Relaxed surfaces of Rh3SiSn2 (P-62m)

Miller indices refer to the conventional cell with roughly a = 5.5 Å, c = 4.3 Å. A slab's termination, or an adsorbate's site, needn't be the most stable one. Unless it was free, the lattice is the bulk crystal's, which may come from another functional.

A (0001) slab (24 Rh, 8 Si and 16 Sn atoms), relaxed in r2SCAN:
48
Lattice="5.4422 0 0 0 9.4262 0 0 0 31.4952" pbc="T T F"
Sn 0.121 6.252 7.305
Sn 2.842 7.888 7.305
Si 0.006 0.352 9.21
Si 2.727 4.361 9.21
Rh 2.301 0.007 9.333
Rh 5.022 4.706 9.333
Rh 4 2.189 9.377
Rh 1.279 2.524 9.377
Rh 1.811 6.468 9.361
Rh 4.533 7.671 9.361
Sn 0.053 6.273 11.428
Sn 2.774 7.866 11.428
Sn 2.622 1.565 11.477
Sn 5.343 3.148 11.477
Si 5.434 0.016 13.59
Rh 4.257 2.008 13.61
Rh 1.536 2.705 13.61
Si 2.713 4.697 13.59
Rh 5.026 4.717 13.593
Rh 1.581 6.706 13.585
Rh 4.302 7.434 13.585
Rh 2.305 9.423 13.593
Sn 5.434 6.278 15.726
Sn 2.713 7.862 15.726
Sn 2.713 1.564 15.769
Sn 5.434 3.149 15.769
Rh 2.305 0.004 17.902
Rh 4.302 1.993 17.91
Rh 1.581 2.721 17.91
Si 2.713 4.729 17.905
Rh 5.026 4.709 17.902
Rh 1.536 6.722 17.885
Rh 4.257 7.418 17.885
Si 5.434 9.411 17.905
Sn 5.343 6.278 20.018
Sn 2.622 7.861 20.018
Sn 2.774 1.56 20.067
Sn 0.053 3.153 20.067
Rh 4.533 1.755 22.134
Rh 1.811 2.958 22.134
Rh 1.279 6.902 22.118
Rh 4 7.238 22.118
Rh 5.022 4.72 22.163
Rh 2.301 9.419 22.163
Si 2.727 5.065 22.285
Si 0.006 9.074 22.285
Sn 2.842 1.539 24.19
Sn 0.121 3.174 24.19

A (0001) slab (12 Rh, 4 Si and 8 Sn atoms), relaxed in r2SCAN with the first 12 atoms held:
24
Lattice="5.4422 0 0 -2.7211 4.7131 0 0 0 29.3508" pbc="T T F"
Si 0 0 11.459
Rh 2.312 0 11.459
Rh -1.156 2.002 11.459
Rh 1.565 2.711 11.459
Sn 2.721 1.571 13.603
Sn 0 3.142 13.603
Si 0 0 15.748
Rh 2.312 0 15.748
Rh -1.156 2.002 15.748
Rh 1.565 2.711 15.748
Sn 2.721 1.571 17.892
Sn 0 3.142 17.892
Si 0 0 7.19
Rh 2.33 0 7.248
Rh -1.165 2.018 7.248
Rh 1.556 2.695 7.248
Sn 2.721 1.571 9.302
Sn 0 3.142 9.302
Rh 2.308 0 20.037
Rh -1.154 1.999 20.037
Rh 1.567 2.714 20.037
Si 0 0 20.072
Sn 2.721 1.571 22.209
Sn 0 3.142 22.209

A (11-21) slab (30 Rh, 10 Si and 20 Sn atoms), relaxed in r2SCAN with the first 22 atoms held:
60
Lattice="6.929 0 0 -1.0348 13.8194 0 0 0 25.8283" pbc="T T F"
Sn 3.982 0.591 11.765
Sn 6.119 2.895 11.765
Sn 3.465 7.501 11.765
Sn 5.602 9.804 11.765
Rh 1.747 2.077 11.938
Rh 4.471 5.013 11.938
Rh 1.229 8.987 11.938
Rh 3.953 11.923 11.938
Rh 6.538 0.362 12.569
Rh 6.021 7.272 12.569
Si 2.655 3.966 12.914
Si 2.137 10.876 12.914
Sn 1.845 0.431 14.063
Sn 6.119 5.038 14.063
Sn 1.327 7.341 14.063
Sn 5.602 11.948 14.063
Rh 0.196 2.55 14.236
Rh 3.884 6.524 14.236
Rh -0.321 9.459 14.236
Rh 3.366 13.433 14.236
Rh 1.747 4.809 14.867
Rh 1.229 11.719 14.867
Sn 5.221 12.336 6.975
Sn 0.795 7.757 7.118
Rh 3.41 7.273 7.403
Rh 6.041 9.78 7.426
Rh 3.046 13.699 7.451
Rh 6.846 0.811 8.394
Rh 1.158 5.463 8.381
Rh 0.521 12.369 8.368
Si 4.204 9.046 8.472
Si 4.736 1.566 8.78
Sn 3.662 5.363 9.191
Sn 1.307 2.946 9.26
Sn 0.792 9.944 9.41
Sn 2.892 12.203 9.48
Rh 2.45 0.621 9.609
Rh 5.381 11.338 9.612
Rh 6.087 4.484 9.683
Rh 1.881 7.532 9.665
Rh 3.812 2.925 10.341
Rh 3.288 9.77 10.413
Si -0.712 13.465 10.38
Si 0.033 6.413 10.562
Rh 3.277 2.483 14.739
Rh 2.744 9.386 14.718
Si 5.337 1.516 14.946
Si 4.812 8.434 14.944
Rh 6.363 3.926 16.524
Sn 3.932 4.903 16.455
Rh 5.858 10.846 16.523
Sn 3.415 11.814 16.455
Rh 2.894 0.129 16.579
Rh 2.369 7.035 16.58
Sn 1.527 2.407 16.748
Sn 1.01 9.316 16.751
Si 0.752 5.615 17.11
Si 0.238 12.537 17.117
Sn 4.573 2.069 17.571
Sn 4.045 9 17.557

A (10-11) slab (30 Rh, 10 Si and 20 Sn atoms), relaxed in r2SCAN with the first 30 atoms held:
60
Lattice="6.929 0 0 2.6546 10.01 0 0 0 30.2003" pbc="T T F"
Sn 1.845 3.747 11.638
Sn 6.637 8.752 11.638
Rh 6.217 0.141 12.166
Si 5.309 2.267 12.166
Rh 4.08 5.146 12.166
Si 3.172 7.272 12.166
Sn 1.845 0.788 12.695
Sn 6.637 5.793 12.695
Rh 3.493 2.749 13.514
Rh 8.285 7.754 13.514
Rh 4.08 0.041 13.991
Rh 1.943 5.046 13.991
Sn 4.499 4.88 14.81
Sn 9.291 9.885 14.81
Rh 1.943 1.274 15.338
Si 1.035 3.401 15.338
Rh 6.735 6.279 15.338
Si 5.827 8.406 15.338
Sn 4.499 1.921 15.867
Sn 2.362 6.926 15.867
Rh 6.148 3.882 16.686
Rh 4.011 8.887 16.686
Rh 6.735 1.174 17.163
Rh 4.597 6.179 17.163
Sn 2.362 1.009 17.982
Sn 7.154 6.014 17.982
Rh 4.597 2.408 18.511
Si 3.689 4.534 18.511
Rh 2.46 7.413 18.511
Si 8.481 9.539 18.511
Rh 4.841 0.502 7.533
Rh 8.469 7.656 7.876
Rh 3.541 2.751 7.975
Sn 4.092 7.634 8.326
Sn 6.155 2.631 8.378
Rh 1.4 4.137 8.993
Rh 6.305 8.803 9.036
Si 2.801 0.925 9.056
Si 7.331 6.167 9.119
Sn 3.907 4.746 9.528
Sn 8.856 9.652 9.52
Rh 0.928 1.624 10.262
Rh 5.522 6.615 10.409
Rh 6.205 3.903 10.801
Rh 4.107 8.926 10.822
Sn 7.112 3.041 19.044
Sn 5.007 8.047 19.005
Rh 1.857 4.997 19.835
Rh 3.98 0.028 19.952
Rh 7.33 7.418 20.225
Rh 2.419 2.348 20.332
Rh 9.364 9.298 20.79
Si 1.726 0.383 21.184
Sn 4.89 2.177 21.274
Sn 2.901 6.795 21.385
Rh 6.858 3.808 21.515
Si 6.251 5.949 21.535
Rh 5.071 8.156 21.584
Sn 2.341 4.015 22.439
Sn 7.363 9.165 22.504

A (11-20) slab (15 Rh, 5 Si and 10 Sn atoms), relaxed in r2SCAN with the first 11 atoms held:
30
Lattice="4.2888 0 0 0 9.4262 0 0 0 26.3805" pbc="T T F"
Si 0 0 11.047
Sn 2.144 3.142 11.047
Sn 2.144 6.284 11.047
Rh 0 2.711 12.612
Rh 0 6.716 12.612
Rh 0 0 13.359
Sn 2.144 1.571 13.768
Si 0 4.713 13.768
Sn 2.144 7.855 13.768
Rh 0 2.002 15.333
Rh 0 7.424 15.333
Rh 0 2.922 7.27
Rh 0 6.504 7.27
Sn 2.144 1.624 8.079
Sn 2.144 7.802 8.079
Rh 0 0 8.266
Si 0 4.713 8.563
Rh 0 2.055 9.888
Rh 0 7.371 9.888
Rh 0 4.713 10.801
Rh 0 4.713 16.125
Si 0 0 16.493
Sn 2.144 3.124 16.45
Sn 2.144 6.302 16.45
Rh 0 2.64 18.045
Rh 0 6.786 18.045
Si 0 4.713 18.745
Rh 0 0 18.796
Sn 2.144 1.551 19.174
Sn 2.144 7.875 19.174

A (10-11) slab (60 Rh, 20 Si and 40 Sn atoms), relaxed in r2SCAN:
120
Lattice="10.8844 0 0 5.4422 12.7447 0 0 0 29.7237" pbc="T T F"
Sn 2.569 0.769 7.517
Rh 4.804 4.484 7.524
Sn 10.84 7.184 7.592
Sn 5.605 6.903 7.721
Rh 12.64 10.539 7.712
Sn 7.97 0.338 7.848
Rh 7.414 2.904 8.524
Rh 2.401 3.096 8.601
Rh 5.53 9.42 8.616
Rh 10.185 9.453 8.586
Si 5.188 2.666 8.711
Sn 2.852 5.671 8.722
Si 8.012 9.059 8.838
Si 14.092 9.236 8.756
Sn 5.301 11.941 8.921
Si 11.016 2.849 9.017
Sn 8.302 5.329 8.972
Sn 10.758 11.896 8.951
Rh 8.003 11.381 9.086
Rh 11.2 5.107 9.213
Rh 12.437 7.899 9.663
Rh 9.5 1.343 9.82
Rh 4.003 1.196 9.924
Rh 6.905 7.469 9.974
Rh 1.356 0.995 10.216
Rh 4.244 7.373 10.235
Rh 6.823 0.862 10.316
Rh 9.667 7.231 10.268
Sn 8.009 3.126 11.126
Sn 10.816 9.501 11.125
Sn 2.647 3.185 11.159
Sn 5.456 9.531 11.204
Si 7.998 11.962 11.424
Si 10.753 5.542 11.512
Rh 13.102 5.8 11.476
Si 5.425 5.795 11.592
Si 13.488 12.134 11.629
Rh 15.811 12.144 11.642
Rh 7.756 5.709 11.714
Rh 10.342 12.084 11.664
Sn 13.512 8.389 12.135
Sn 5.278 1.961 12.217
Sn 10.772 1.973 12.191
Sn 8.166 8.306 12.252
Rh 4.221 4.36 12.939
Rh 9.613 4.194 13.044
Rh 6.938 10.622 13.029
Rh 12.348 10.661 12.992
Rh 6.909 3.704 13.501
Rh 12.357 3.804 13.45
Rh 9.648 10.116 13.528
Rh 15.077 10.142 13.467
Sn 2.629 6.088 14.206
Sn 5.387 12.396 14.297
Sn 10.761 12.416 14.314
Sn 8.068 5.987 14.355
Si 2.543 2.274 14.829
Rh 4.841 2.274 14.829
Si 8.145 2.274 14.829
Rh 10.472 2.274 14.829
Si 5.364 8.662 14.807
Rh 13.113 8.662 14.796
Rh 7.671 8.63 14.862
Si 10.806 8.631 14.851
Sn 5.319 4.877 15.344
Sn 13.51 11.306 15.302
Sn 10.83 4.896 15.361
Sn 8.071 11.204 15.452
Rh 4.206 7.177 16.13
Rh 1.472 0.744 16.208
Rh 6.909 0.844 16.157
Rh 9.635 7.151 16.19
Rh 9.613 0.354 16.613
Rh 12.381 6.671 16.629
Rh 4.221 0.188 16.719
Rh 6.906 6.632 16.666
Sn 5.278 2.587 17.44
Sn 13.608 8.986 17.406
Sn 10.772 2.575 17.467
Sn 8.07 8.904 17.523
Rh 13.198 11.584 17.943
Rh 10.369 5.149 18.016
Rh 4.9 5.209 17.994
Si 8.046 5.158 18.029
Si 10.867 11.497 18.066
Si 5.31 11.751 18.146
Si 2.555 5.33 18.233
Rh 7.66 11.493 18.181
Sn 2.647 1.362 18.499
Sn 8.009 1.421 18.532
Sn 5.374 7.792 18.532
Sn 10.898 7.761 18.453
Rh 6.823 3.686 19.342
Rh 12.24 3.553 19.442
Rh 9.687 9.92 19.422
Rh 15.109 10.061 19.39
Rh 4.003 3.352 19.734
Rh 12.348 9.824 19.684
Rh 9.5 3.204 19.837
Rh 6.995 9.393 19.994
Rh 5.758 12.186 20.445
Si 11.016 1.699 20.641
Rh 2.561 5.912 20.571
Sn 5.316 5.397 20.707
Sn 10.743 5.351 20.737
Sn 13.744 11.964 20.686
Si 13.454 8.234 20.819
Si 5.188 1.882 20.946
Si 8.65 8.056 20.902
Sn 8.294 11.621 20.936
Rh 10.972 7.872 21.041
Rh 2.401 1.452 21.057
Rh 7.414 1.644 21.133
Rh 4.743 7.84 21.072
Sn 7.97 4.21 21.809
Rh 7.197 6.753 21.946
Sn 11.048 10.389 21.937
Rh 4.804 0.064 22.134
Sn 2.569 3.779 22.141
Sn 5.398 10.109 22.066
